Relaxed structures: P63/mcm Hf5Si3(0001) on P-3m1 ZrTe2(0001)

1 cell of Hf5Si3(0001) on 4 of ZrTe2(0001), with [2-1-10] along [11-20]; the film is strained by +1.7% and +1.7% in the plane and −0.6% along its normal. The learned potential PET-MAD placed the film on the substrate, for up to three pairs of terminations. DFT then relaxed up to 6 Å on each side of the interface, with the rest of the substrate held and the rest of the film rigid, and the same atoms of each slab alone.

The interface (25 Hf, 15 Si, 16 Te and 8 Zr atoms), relaxed in r2SCAN+rVV10:
64
Lattice="7.977 0 0 -3.9885 6.9083 0 0 0 38.4" pbc="T T F"
Te 1.988 1.147 7.154
Te 5.976 1.147 7.154
Te -0.006 4.601 7.154
Te 3.982 4.601 7.154
Zr 1.981 3.439 8.922
Zr 5.97 3.439 8.922
Zr -0.013 6.893 8.922
Zr 3.975 6.893 8.922
Te -0.012 2.299 10.685
Te 3.977 2.299 10.685
Te -2.006 5.753 10.685
Te 1.982 5.753 10.685
Te 5.943 1.076 13.84
Te 1.956 1.184 13.842
Te 3.99 4.586 13.83
Te -0.017 4.595 14.191
Zr 3.998 6.883 15.579
Zr 3.918 0.209 15.694
Zr 5.765 3.26 15.666
Zr 2.223 3.354 15.72
Te 0.055 2.27 17.308
Te -2.059 5.623 17.339
Te 1.941 5.861 17.401
Te 3.97 2.284 17.936
Hf -0.02 4.558 18.991
Hf -3.935 6.89 19.053
Hf 5.039 0.507 20.465
Si -0.856 2.269 20.473
Hf 5.031 4.008 20.475
Si 2.495 4.964 20.481
Si -1.534 6.481 20.511
Hf 2 2.274 20.557
Hf 0.052 4.569 21.771
Hf -3.968 6.898 21.797
Hf 6.044 2.271 23.148
Si -2.383 4.988 23.133
Hf 3.02 0.552 23.163
Si 0.908 2.28 23.178
Hf 3.012 4.026 23.162
Si 1.583 6.486 23.151
Hf 0.028 4.576 24.511
Hf -3.961 6.879 24.51
Hf 5.023 0.522 25.867
Si -0.847 2.271 25.865
Hf 1.998 2.274 25.866
Hf 5.027 4.023 25.865
Si 2.461 4.973 25.867
Si -1.533 6.484 25.866
Hf 0.027 4.574 27.25
Hf -3.962 6.878 27.252
Hf 3.002 0.518 28.535
Hf 6.038 2.274 28.535
Hf 3.003 4.026 28.534
Si 0.895 2.273 28.584
Si -2.401 4.974 28.585
Si 1.588 6.479 28.583
Hf 0.027 4.577 30.122
Hf -3.963 6.878 30.124
Hf 4.993 0.587 31.122
Hf 2.067 2.274 31.122
Hf 4.997 3.969 31.125
Si -0.877 2.276 31.197
Si 2.478 4.941 31.198
Si -1.507 6.513 31.196

The strained slab of P63/mcm Hf5Si3(0001) alone (25 Hf and 15 Si atoms), relaxed in r2SCAN+rVV10:
40
Lattice="7.977 0 0 -3.9885 6.9083 0 0 0 25.6" pbc="T T F"
Hf -0.036 4.57 6.749
Hf 4.013 6.842 6.749
Si -0.851 2.266 7.968
Si 2.422 4.982 7.966
Si -1.575 6.442 8.011
Hf 4.982 3.984 8.23
Hf 5.017 0.508 8.263
Hf 1.954 2.276 8.261
Hf 0.018 4.574 9.432
Hf 3.987 6.887 9.431
Hf 2.997 0.546 10.823
Si 0.897 2.281 10.849
Hf 6.032 2.279 10.809
Hf 2.981 4.04 10.809
Si -2.419 4.981 10.815
Si 1.562 6.502 10.85
Hf 0.008 4.578 12.172
Hf 3.996 6.881 12.172
Hf 5.003 0.524 13.528
Si -0.867 2.272 13.527
Hf 1.978 2.276 13.527
Hf 5.007 4.025 13.527
Si 2.441 4.974 13.528
Si -1.553 6.486 13.528
Hf 0.007 4.576 14.912
Hf 3.995 6.88 14.913
Hf 2.982 0.52 16.196
Si 0.875 2.275 16.246
Hf 6.018 2.276 16.196
Hf 2.983 4.027 16.196
Si -2.421 4.975 16.246
Si 1.568 6.48 16.245
Hf 0.007 4.578 17.784
Hf 3.994 6.88 17.785
Hf 4.973 0.588 18.784
Hf 2.047 2.276 18.783
Hf 4.977 3.97 18.787
Si -0.897 2.278 18.859
Si 2.458 4.943 18.86
Si -1.527 6.514 18.858

The interface (25 Hf, 15 Si, 16 Te and 8 Zr atoms), relaxed in r2SCAN+rVV10:
64
Lattice="7.977 0 0 -3.9885 6.9083 0 0 0 38.4" pbc="T T F"
Te 1.988 1.147 6.522
Te 5.976 1.147 6.522
Te -0.006 4.601 6.522
Te 3.982 4.601 6.522
Zr 1.981 3.439 8.29
Zr 5.97 3.439 8.29
Zr -0.013 6.893 8.29
Zr 3.975 6.893 8.29
Te -0.012 2.299 10.052
Te 3.977 2.299 10.052
Te -2.006 5.753 10.052
Te 1.982 5.753 10.052
Te 1.974 1.157 13.286
Te 5.963 1.206 13.265
Te -0.083 4.595 13.261
Te 4.018 4.563 13.254
Zr 1.948 3.547 14.943
Zr 0.025 6.895 14.948
Zr 3.895 6.86 14.943
Zr 5.971 3.449 15.184
Te 3.788 2.313 16.85
Te 1.953 5.771 16.8
Te 0.065 2.155 16.853
Te -1.953 5.909 16.862
Hf 5.966 3.454 18.345
Hf 0.015 1.198 19.789
Si 5.124 1.198 19.85
Hf 2.976 2.851 19.784
Hf -1.038 6.337 19.806
Si 0.386 3.887 19.855
Si 4.406 5.304 19.866
Hf 1.978 5.784 20.889
Hf -1.998 3.468 21.084
Si 6.835 1.148 22.418
Si 3.545 3.907 22.415
Si -0.427 5.371 22.422
Hf 4.001 1.173 22.484
Hf 0.97 2.918 22.488
Hf -2.996 6.348 22.476
Hf 5.973 3.467 23.813
Hf 1.98 5.778 23.779
Hf -0.038 1.169 25.168
Si 5.095 1.165 25.168
Hf 2.992 2.918 25.168
Si 0.426 3.867 25.169
Si 4.409 5.379 25.168
Hf -1 6.325 25.169
Hf 5.969 3.468 26.527
Hf 1.978 5.773 26.549
Si 6.844 1.146 27.875
Hf 4.012 1.172 27.875
Hf 0.959 2.925 27.875
Si 3.518 3.874 27.876
Si -0.433 5.39 27.876
Hf -3.023 6.312 27.876
Hf 5.971 3.47 29.214
Hf 1.976 5.774 29.445
Hf 0.024 1.172 30.41
Hf 2.965 2.865 30.413
Hf -1.034 6.387 30.411
Si 5.137 1.22 30.61
Si 0.361 3.873 30.608
Si 4.436 5.323 30.602
Hf 5.965 3.481 31.889

The strained slab of P63/mcm Hf5Si3(0001) alone (25 Hf and 15 Si atoms), relaxed in r2SCAN+rVV10:
40
Lattice="7.977 0 0 -3.9885 6.9083 0 0 0 26.88" pbc="T T F"
Hf -1.995 3.479 6.719
Si 5.091 1.219 7.926
Si 0.408 3.848 7.935
Si 4.458 5.366 7.948
Hf -0.002 1.175 8.184
Hf 2.985 2.907 8.181
Hf -0.99 6.345 8.21
Hf 1.986 5.781 9.137
Hf -1.988 3.475 9.371
Si 6.856 1.145 10.717
Hf 4.033 1.173 10.718
Hf 0.976 2.94 10.724
Si 3.539 3.904 10.723
Si -0.418 5.389 10.737
Hf -2.996 6.337 10.723
Hf -1.995 3.468 12.068
Hf 1.99 5.784 12.059
Hf -0.03 1.169 13.437
Si 5.103 1.165 13.437
Hf 3 2.918 13.436
Si 0.434 3.867 13.438
Si 4.416 5.379 13.437
Hf -0.993 6.325 13.438
Hf -2.001 3.468 14.796
Hf 1.986 5.773 14.818
Si 6.852 1.145 16.144
Hf 4.019 1.172 16.144
Hf 0.967 2.925 16.144
Si 3.526 3.874 16.145
Si -0.426 5.39 16.145
Hf -3.016 6.311 16.145
Hf -1.998 3.47 17.483
Hf 1.984 5.774 17.714
Hf 0.032 1.172 18.679
Hf 2.973 2.865 18.682
Hf -1.027 6.386 18.68
Si 5.144 1.22 18.879
Si 0.369 3.872 18.877
Si 4.443 5.323 18.871
Hf -2.005 3.481 20.158

The interface (25 Hf, 15 Si, 16 Te and 8 Zr atoms), relaxed in r2SCAN+rVV10:
64
Lattice="7.977 0 0 -3.9885 6.9083 0 0 0 38.4" pbc="T T F"
Te 1.988 1.147 6.69
Te 5.976 1.147 6.69
Te -0.006 4.601 6.69
Te 3.982 4.601 6.69
Zr 1.981 3.439 8.459
Zr 5.97 3.439 8.459
Zr -0.013 6.893 8.459
Zr 3.975 6.893 8.459
Te -0.012 2.299 10.221
Te 3.977 2.299 10.221
Te -2.006 5.753 10.221
Te 1.982 5.753 10.221
Te 1.953 1.129 13.396
Te 6.02 1.166 13.42
Te 0.015 4.549 13.382
Te 3.99 4.593 13.416
Zr -0.013 6.885 15.064
Zr 2.006 3.43 15.155
Zr -2.003 3.492 15.162
Zr 3.951 6.884 15.185
Te 4.059 2.258 16.899
Te 1.899 5.673 16.92
Te -2.007 5.843 16.916
Te -0.01 2.301 17.21
Hf 1.029 0.462 19.54
Hf 5.83 2.321 19.544
Hf 1.056 4.146 19.538
Si 3.009 2.304 19.721
Si -1.527 4.95 19.738
Si 2.435 6.588 19.756
Hf 3.958 0.021 20.771
Hf 3.974 4.598 20.753
Si 4.831 2.313 22.24
Si 1.563 5.051 22.212
Si -2.441 6.509 22.235
Hf 6.98 0.617 22.344
Hf 1.989 2.317 22.345
Hf -1.017 4.055 22.349
Hf 3.972 0.021 23.613
Hf 3.98 4.628 23.61
Hf 0.992 0.567 25.001
Si 3.099 2.315 24.999
Hf 5.944 2.319 25
Hf 0.996 4.068 24.999
Si -1.57 5.017 25.001
Si 2.413 6.529 25
Hf 3.974 0.015 26.357
Hf 3.973 4.62 26.356
Hf 6.947 0.56 27.707
Hf 2.013 2.318 27.706
Si 4.853 2.317 27.697
Hf -1.03 4.074 27.706
Si 1.541 5.011 27.7
Si -2.448 6.532 27.696
Hf 3.972 0.015 29.105
Hf 3.976 4.62 29.105
Hf 0.987 0.589 30.276
Hf 5.959 2.32 30.274
Hf 0.989 4.053 30.277
Si 3.139 2.321 30.502
Si -1.587 5.046 30.497
Si 2.398 6.5 30.497
Hf 3.967 0.017 31.789
Hf 3.976 4.633 31.788

The strained slab of P63/mcm Hf5Si3(0001) alone (25 Hf and 15 Si atoms), relaxed in r2SCAN+rVV10:
40
Lattice="7.977 0 0 -3.9885 6.9083 0 0 0 25.6" pbc="T T F"
Si -1.504 4.921 6.635
Si 3.057 2.294 6.655
Si 2.476 6.561 6.66
Hf 1.029 0.522 6.827
Hf 5.931 2.284 6.818
Hf 1.031 4.054 6.836
Hf 4.02 4.596 7.794
Hf -0.002 6.893 7.791
Si 1.591 5.024 9.348
Hf 6.998 0.574 9.378
Hf 2.049 2.295 9.39
Si 4.859 2.291 9.35
Hf -1.002 4.053 9.38
Si -2.41 6.49 9.354
Hf 4.003 0.001 10.688
Hf 4.011 4.6 10.689
Hf 1.023 0.542 12.078
Si 3.13 2.291 12.076
Hf 5.975 2.294 12.076
Hf 1.027 4.043 12.076
Si -1.539 4.993 12.078
Si 2.444 6.504 12.077
Hf 4.004 4.595 13.433
Hf 0.016 6.899 13.433
Hf 6.978 0.535 14.784
Hf 2.044 2.293 14.783
Si 4.884 2.292 14.774
Hf -0.999 4.049 14.783
Si 1.572 4.987 14.777
Si -2.417 6.507 14.773
Hf 4.007 4.595 16.181
Hf 0.015 6.899 16.182
Hf 1.018 0.564 17.353
Hf 5.99 2.295 17.351
Hf 1.02 4.029 17.354
Si 3.17 2.296 17.579
Si -1.556 5.022 17.574
Si 2.429 6.475 17.574
Hf 4.007 4.608 18.866
Hf 0.01 6.901 18.866
